Relaxed surfaces of CaRu45W4Os6 (P-6m2)

Miller indices refer to the conventional cell with roughly a = 5.4 Å, c = 30.2 Å. A slab's termination, or an adsorbate's site, needn't be the most stable one. Unless it was free, the lattice is the bulk crystal's, which may come from another functional.

A (0001) slab with Ca2Os6Ru42W4 beyond the crystal's formula (Ca3Os12Ru87W8), relaxed in r2SCAN:
110
Lattice="5.4429 0 0 -2.7214 4.7137 0 0 0 75.4744" pbc="T T F"
Ca 0 0 7.486
Ru 1.383 0.798 9.817
Ru 4.06 0.798 9.817
Ru 2.721 3.117 9.817
W 0 3.142 9.855
Os 0 0 11.866
Ru 2.721 0.002 11.931
Ru 1.363 2.356 11.931
Ru 4.08 2.356 11.931
W 0 3.142 14.045
Ru 1.342 0.775 14.099
Ru 4.101 0.775 14.099
Ru 2.721 3.165 14.099
Os 0 0 16.211
Ru -1.357 2.359 16.247
Ru 1.357 2.359 16.247
Ru 0 4.709 16.247
Ru 0 3.142 18.35
Ru 1.356 0.783 18.376
Ru 4.087 0.783 18.376
Ru 2.721 3.148 18.376
Os 0 0 20.492
Ru -1.349 2.364 20.495
Ru 1.349 2.364 20.495
Ru 0 4.7 20.495
Ru 1.361 0.786 22.626
Ru 4.082 0.786 22.626
Ru 0 3.142 22.627
Ru 2.721 3.142 22.626
Os 0 0 24.761
Ru -1.349 2.364 24.754
Ru 1.349 2.364 24.754
Ru 0 4.7 24.754
Ru 1.358 0.784 26.875
Ru 4.085 0.784 26.875
Ru 0 3.142 26.906
Ru 2.721 3.146 26.875
Os 0 0 29.041
Ru -1.36 2.358 29.004
Ru 1.36 2.358 29.004
Ru 0 4.712 29.004
Ru 1.35 0.78 31.146
Ru 4.093 0.78 31.146
Ru 2.721 3.154 31.146
W 0 3.142 31.227
Ru 2.721 0.005 33.311
Ru 1.365 2.354 33.311
Ru 4.078 2.354 33.311
Os 0 0 33.351
Ru 1.374 0.793 35.415
Ru 4.069 0.793 35.415
Ru 2.721 3.128 35.415
W 0 3.142 35.639
Ca 0 0 37.737
Ru 2.721 0.033 37.737
Ru 1.389 2.34 37.737
Ru 4.054 2.34 37.737
W 0 3.142 39.836
Ru 1.374 0.793 40.059
Ru 4.069 0.793 40.059
Ru 2.721 3.128 40.059
Os 0 0 42.123
Ru 2.721 0.005 42.163
Ru 1.365 2.354 42.163
Ru 4.078 2.354 42.163
W 0 3.142 44.247
Ru 1.35 0.78 44.328
Ru 4.093 0.78 44.328
Ru 2.721 3.154 44.328
Os 0 0 46.434
Ru -1.36 2.358 46.47
Ru 1.36 2.358 46.47
Ru 0 4.712 46.47
Ru 1.358 0.784 48.599
Ru 4.085 0.784 48.599
Ru 0 3.142 48.568
Ru 2.721 3.146 48.599
Os 0 0 50.713
Ru -1.349 2.364 50.72
Ru 1.349 2.364 50.72
Ru 0 4.7 50.72
Ru 1.361 0.786 52.848
Ru 4.082 0.786 52.848
Ru 0 3.142 52.847
Ru 2.721 3.142 52.848
Os 0 0 54.983
Ru -1.349 2.364 54.979
Ru 1.349 2.364 54.979
Ru 0 4.7 54.979
Ru 1.356 0.783 57.099
Ru 4.087 0.783 57.099
Ru 0 3.142 57.125
Ru 2.721 3.148 57.099
Ru -1.357 2.359 59.227
Ru 1.357 2.359 59.227
Ru 0 4.709 59.227
Os 0 0 59.264
Ru 1.342 0.775 61.376
Ru 4.101 0.775 61.376
W 0 3.142 61.429
Ru 2.721 3.165 61.376
Ru 2.721 0.002 63.544
Ru 1.363 2.356 63.544
Ru 4.08 2.356 63.544
Os 0 0 63.608
W 0 3.142 65.619
Ru 1.383 0.798 65.658
Ru 4.06 0.798 65.658
Ru 2.721 3.117 65.658
Ca 0 0 67.988
